Relaxed structures: Au(001) on NaTaO3(010) (orthorhombic perovskite structure)

The metal film is strained to fit the substrate, and the learned potential PET-MAD placed it. DFT then relaxed the substrate's upper half and the film's two nearest planes, with the rest of the film rigid.

The substrate's slab alone (32 Na, 96 O and 32 Ta atoms), relaxed in r2SCAN+rVV10:
160
Lattice="10.8696 0 0 0 11.0076 0 0 0 35.0456" pbc="T T F"
Na 3.951 3.98 5.5
Na 9.386 3.98 5.5
Na 3.951 9.484 5.5
Na 9.386 9.484 5.5
O 0.294 2.871 5.948
O 5.729 2.871 5.948
O 2.192 5.152 5.887
O 7.626 5.152 5.887
O 0.294 8.375 5.948
O 5.729 8.375 5.948
O 2.192 10.656 5.887
O 7.626 10.656 5.887
Na 3.817 1.205 6.636
Na 9.251 1.205 6.636
Na 3.817 6.709 6.636
Na 9.251 6.709 6.636
Ta 1.242 4.029 6.962
Ta 6.677 4.029 6.962
Ta 1.242 9.533 6.962
Ta 6.677 9.533 6.962
O 2.85 2.97 7.484
O 8.285 2.97 7.484
O 5.234 5.275 7.498
O 10.668 5.275 7.498
O 2.85 8.474 7.484
O 8.285 8.474 7.484
O 5.234 10.779 7.498
O 10.668 10.779 7.498
O 1.143 3.884 9.1
O 6.578 3.884 9.1
O 1.143 9.388 9.1
O 6.578 9.388 9.1
O 1.625 1.133 9.268
O 7.06 1.133 9.268
O 1.625 6.637 9.268
O 7.06 6.637 9.268
Ta 0.058 0.085 9.435
Ta 5.493 0.085 9.435
Ta 0.058 5.589 9.435
Ta 5.493 5.589 9.435
Ta 2.795 2.81 9.454
Ta 8.23 2.81 9.454
Ta 2.795 8.314 9.454
Ta 8.23 8.314 9.454
O 4.304 1.579 9.598
O 9.738 1.579 9.598
O 4.304 7.083 9.598
O 9.738 7.083 9.598
O 3.91 4.309 9.819
O 9.345 4.309 9.819
O 3.91 9.813 9.819
O 9.345 9.813 9.819
Na 2.743 0.162 11.366
Na 8.178 0.162 11.366
O 2.32 2.685 11.369
O 7.754 2.685 11.369
Na 5.417 2.945 11.358
Na 10.852 2.945 11.358
O 0.402 5.394 11.372
O 5.837 5.394 11.372
Na 2.743 5.666 11.366
Na 8.178 5.666 11.366
O 2.32 8.188 11.369
O 7.754 8.188 11.369
Na 5.417 8.448 11.358
Na 10.852 8.448 11.358
O 0.402 10.897 11.372
O 5.837 10.897 11.372
O 4.294 1.59 13.015
O 9.729 1.59 13.015
O 3.858 4.342 13.015
O 9.293 4.342 13.015
O 4.294 7.094 13.015
O 9.729 7.094 13.015
O 3.858 9.846 13.015
O 9.293 9.846 13.015
Ta 0 0 13.305
Ta 5.435 0 13.305
Ta 2.717 2.752 13.305
Ta 8.152 2.752 13.305
Ta 0 5.504 13.305
Ta 5.435 5.504 13.305
Ta 2.717 8.256 13.305
Ta 8.152 8.256 13.305
O 1.58 1.157 13.624
O 7.016 1.159 13.612
O 1.139 3.906 13.574
O 6.57 3.906 13.574
O 1.577 6.664 13.615
O 7.016 6.661 13.617
O 1.132 9.414 13.586
O 6.571 9.41 13.571
O 5.058 0.057 15.242
O 10.437 0.08 15.231
Na 0.029 2.613 15.248
Na 5.464 2.58 15.232
O 3.106 2.882 15.243
O 8.554 2.875 15.238
O 10.489 5.542 15.246
O 5.036 5.564 15.237
Na 0.026 8.067 15.231
Na 5.455 8.102 15.235
O 3.115 8.379 15.231
O 8.546 8.374 15.234
Na 2.732 10.808 15.247
Na 8.109 10.813 15.249
Na 2.698 5.312 15.257
Na 8.142 5.317 15.266
O 6.612 3.944 16.77
O 1.189 9.437 16.785
O 6.636 9.442 16.792
O 1.15 3.922 16.889
O 1.574 1.178 16.965
O 7.03 1.172 17.023
O 1.595 6.661 16.988
O 7.029 6.669 17.081
Ta 0.084 10.925 17.105
Ta 2.792 2.653 17.175
Ta 8.201 2.679 17.175
Ta 5.503 5.436 17.161
Ta 0.068 5.464 17.178
Ta 2.785 8.157 17.178
Ta 8.211 8.182 17.178
Ta 5.514 10.937 17.183
O 4.35 1.605 17.345
O 4.351 7.118 17.309
O 9.791 7.151 17.294
O 9.794 1.665 17.36
O 3.84 4.356 17.509
O 9.246 4.43 17.514
O 3.875 9.858 17.514
O 9.302 9.899 17.497
O 2.5 2.92 19.124
O 7.914 3.035 19.091
O 5.516 5.273 19.112
O 2.555 8.432 19.106
O 8.033 8.491 19.121
O 5.609 10.746 19.131
O 0.131 10.901 19.087
Na 0.369 2.086 19.194
O 0.025 5.393 19.16
Ta 9.422 9.797 19.639
Ta 3.952 4.184 19.66
Ta 9.211 4.414 19.654
Ta 4.074 9.577 19.685
Na 6.639 6.983 19.865
Na 6.565 1.543 20.015
Na 1.127 7.102 20.14
O 5.093 8.407 20.624
O 8.432 10.946 20.626
O 4.936 3.103 20.744
O 2.982 5.309 20.685
O 8.202 5.519 20.674
O 10.433 8.774 20.75
O 10.128 3.303 20.757
O 3.298 10.63 20.899
Na 1.208 10.261 21.028
Na 1.222 4.121 21.074
Na 6.741 9.704 21.165
Na 6.515 4.405 21.483

The strained film alone (52 Au atoms), relaxed in r2SCAN+rVV10:
52
Lattice="10.8696 0 0 0 11.0076 0 0 0 35.0456" pbc="T T F"
Au 3.996 3.017 22.522
Au 4.154 0.372 23.11
Au 8.641 1.684 23.341
Au 3.216 5.461 23.274
Au 0.098 0.04 23.406
Au 1.446 2.589 23.35
Au 9.98 4.355 23.41
Au 7.608 6.154 23.446
Au 0.751 6.902 23.365
Au 5.043 7.657 23.445
Au 9.24 8.602 23.413
Au 2.461 9.223 23.358
Au 6.775 10.44 23.528
Au 6.076 2.104 24.126
Au 5.452 5.402 25.095
Au 2.207 0.518 25.185
Au 7.877 3.874 25.193
Au 1.28 4.746 25.205
Au 7.107 8.199 25.243
Au 10.456 2.221 25.308
Au 3.733 3.045 25.271
Au 9.639 6.44 25.284
Au 2.936 7.276 25.295
Au 0.444 8.983 25.277
Au 4.63 9.799 25.282
Au 8.825 10.689 25.299
Au 0.014 0.093 27.112
Au 4.195 0.94 27.112
Au 8.376 1.786 27.112
Au 1.687 2.633 27.112
Au 5.867 3.48 27.112
Au 10.048 4.327 27.112
Au 3.359 5.173 27.112
Au 7.539 6.02 27.112
Au 0.85 6.867 27.112
Au 5.031 7.714 27.112
Au 9.212 8.56 27.112
Au 2.523 9.407 27.112
Au 6.703 10.254 27.112
Au 2.105 0.516 29.162
Au 6.285 1.363 29.162
Au 10.466 2.21 29.162
Au 3.777 3.056 29.162
Au 7.958 3.903 29.162
Au 1.269 4.75 29.162
Au 5.449 5.597 29.162
Au 9.63 6.443 29.162
Au 2.941 7.29 29.162
Au 7.121 8.137 29.162
Au 0.432 8.984 29.162
Au 4.613 9.83 29.162
Au 8.794 10.677 29.162

The substrate's slab alone (32 Na, 96 O and 32 Ta atoms), relaxed in r2SCAN+rVV10:
160
Lattice="10.8696 0 0 0 11.0076 0 0 0 35.0456" pbc="T T F"
Na 3.951 3.98 5.5
Na 9.386 3.98 5.5
Na 3.951 9.484 5.5
Na 9.386 9.484 5.5
O 0.294 2.871 5.948
O 5.729 2.871 5.948
O 2.192 5.152 5.887
O 7.626 5.152 5.887
O 0.294 8.375 5.948
O 5.729 8.375 5.948
O 2.192 10.656 5.887
O 7.626 10.656 5.887
Na 3.817 1.205 6.636
Na 9.251 1.205 6.636
Na 3.817 6.709 6.636
Na 9.251 6.709 6.636
Ta 1.242 4.029 6.962
Ta 6.677 4.029 6.962
Ta 1.242 9.533 6.962
Ta 6.677 9.533 6.962
O 2.85 2.97 7.484
O 8.285 2.97 7.484
O 5.234 5.275 7.498
O 10.668 5.275 7.498
O 2.85 8.474 7.484
O 8.285 8.474 7.484
O 5.234 10.779 7.498
O 10.668 10.779 7.498
O 1.143 3.884 9.1
O 6.578 3.884 9.1
O 1.143 9.388 9.1
O 6.578 9.388 9.1
O 1.625 1.133 9.268
O 7.06 1.133 9.268
O 1.625 6.637 9.268
O 7.06 6.637 9.268
Ta 0.058 0.085 9.435
Ta 5.493 0.085 9.435
Ta 0.058 5.589 9.435
Ta 5.493 5.589 9.435
Ta 2.795 2.81 9.454
Ta 8.23 2.81 9.454
Ta 2.795 8.314 9.454
Ta 8.23 8.314 9.454
O 4.304 1.579 9.598
O 9.738 1.579 9.598
O 4.304 7.083 9.598
O 9.738 7.083 9.598
O 3.91 4.309 9.819
O 9.345 4.309 9.819
O 3.91 9.813 9.819
O 9.345 9.813 9.819
Na 2.743 0.162 11.366
Na 8.178 0.162 11.366
O 2.32 2.685 11.369
O 7.754 2.685 11.369
Na 5.417 2.945 11.358
Na 10.852 2.945 11.358
O 0.402 5.394 11.372
O 5.837 5.394 11.372
Na 2.743 5.666 11.366
Na 8.178 5.666 11.366
O 2.32 8.188 11.369
O 7.754 8.188 11.369
Na 5.417 8.448 11.358
Na 10.852 8.448 11.358
O 0.402 10.897 11.372
O 5.837 10.897 11.372
O 4.294 1.59 13.015
O 9.729 1.59 13.015
O 3.858 4.342 13.015
O 9.293 4.342 13.015
O 4.294 7.094 13.015
O 9.729 7.094 13.015
O 3.858 9.846 13.015
O 9.293 9.846 13.015
Ta 0 0 13.305
Ta 5.435 0 13.305
Ta 2.717 2.752 13.305
Ta 8.152 2.752 13.305
Ta 0 5.504 13.305
Ta 5.435 5.504 13.305
Ta 2.717 8.256 13.305
Ta 8.152 8.256 13.305
O 1.58 1.159 13.619
O 7.015 1.159 13.619
O 1.136 3.907 13.576
O 6.571 3.907 13.576
O 1.58 6.663 13.619
O 7.015 6.663 13.619
O 1.136 9.411 13.576
O 6.571 9.411 13.576
O 5.035 0.06 15.239
O 10.47 0.06 15.239
Na 0.026 2.593 15.24
Na 5.461 2.593 15.24
O 3.117 2.874 15.237
O 8.552 2.874 15.237
O 5.035 5.564 15.239
O 10.47 5.564 15.239
Na 0.026 8.096 15.24
Na 5.461 8.096 15.24
O 3.117 8.377 15.237
O 8.552 8.377 15.237
Na 2.701 5.311 15.255
Na 8.136 5.311 15.255
Na 2.701 10.815 15.255
Na 8.136 10.815 15.255
O 1.189 3.948 16.793
O 6.624 3.948 16.793
O 1.189 9.452 16.793
O 6.624 9.452 16.793
O 1.583 1.176 17.009
O 7.018 1.176 17.009
O 1.583 6.679 17.009
O 7.018 6.679 17.009
Ta 2.775 2.669 17.174
Ta 8.209 2.669 17.174
Ta 0.076 5.447 17.156
Ta 5.511 5.447 17.156
Ta 2.775 8.173 17.174
Ta 8.209 8.173 17.174
Ta 0.076 10.951 17.156
Ta 5.511 10.951 17.156
O 4.341 1.622 17.334
O 9.776 1.622 17.334
O 4.341 7.126 17.334
O 9.776 7.126 17.334
O 3.856 4.377 17.511
O 9.291 4.377 17.511
O 3.856 9.88 17.511
O 9.291 9.88 17.511
O 2.517 2.98 19.11
O 7.951 2.98 19.11
O 0.124 5.295 19.126
O 5.559 5.295 19.126
O 2.517 8.484 19.11
O 7.951 8.484 19.11
O 0.124 10.799 19.126
O 5.559 10.799 19.126
Ta 3.952 4.235 19.648
Ta 9.387 4.235 19.648
Ta 3.952 9.739 19.648
Ta 9.387 9.739 19.648
Na 1.088 1.558 19.97
Na 6.523 1.558 19.97
Na 1.088 7.062 19.97
Na 6.523 7.062 19.97
O 4.904 3.116 20.726
O 10.339 3.116 20.726
O 3 5.391 20.659
O 8.434 5.391 20.659
O 4.904 8.62 20.726
O 10.339 8.62 20.726
O 3 10.894 20.659
O 8.434 10.894 20.659
Na 1.223 4.291 21.133
Na 6.658 4.291 21.133
Na 1.223 9.794 21.133
Na 6.658 9.794 21.133

The strained film alone (52 Au atoms), relaxed in r2SCAN+rVV10:
52
Lattice="10.8696 0 0 0 11.0076 0 0 0 35.0456" pbc="T T F"
Au 3.941 0.45 23.773
Au 8.122 1.297 23.773
Au 1.433 2.144 23.773
Au 5.613 2.99 23.773
Au 9.794 3.837 23.773
Au 3.105 4.684 23.773
Au 7.286 5.53 23.773
Au 0.597 6.377 23.773
Au 4.777 7.224 23.773
Au 8.958 8.071 23.773
Au 2.269 8.917 23.773
Au 6.449 9.764 23.773
Au 10.63 10.611 23.773
Au 1.853 0.029 25.621
Au 6.034 0.875 25.621
Au 10.214 1.722 25.621
Au 3.525 2.569 25.621
Au 7.706 3.416 25.621
Au 1.017 4.262 25.621
Au 5.198 5.109 25.621
Au 9.378 5.956 25.621
Au 2.689 6.802 25.621
Au 6.87 7.649 25.621
Au 0.181 8.496 25.621
Au 4.361 9.343 25.621
Au 8.542 10.189 25.621
Au 3.948 0.456 27.496
Au 8.128 1.303 27.496
Au 1.439 2.15 27.496
Au 5.62 2.997 27.496
Au 9.8 3.843 27.496
Au 3.111 4.69 27.496
Au 7.292 5.537 27.496
Au 0.603 6.384 27.496
Au 4.784 7.23 27.496
Au 8.964 8.077 27.496
Au 2.275 8.924 27.496
Au 6.456 9.771 27.496
Au 10.637 10.617 27.496
Au 1.857 0.033 29.547
Au 6.038 0.88 29.547
Au 10.219 1.727 29.547
Au 3.53 2.573 29.547
Au 7.71 3.42 29.547
Au 1.021 4.267 29.547
Au 5.202 5.113 29.547
Au 9.382 5.96 29.547
Au 2.693 6.807 29.547
Au 6.874 7.654 29.547
Au 0.185 8.5 29.547
Au 4.366 9.347 29.547
Au 8.546 10.194 29.547
